Relaxed crystal structures

SmPtCd (P-62m), relaxed in r2SCAN:
{"group": "P-62m", "cell": {"a": 7.595, "c": 4.013}, "sites": [["Sm", "3f", 0.4052, 0, 0], ["Pt", "1a", 0, 0, 0], ["Pt", "2d", "1/3", "2/3", 0.5], ["Cd", "3g", 0.747, 0, 0.5]]}
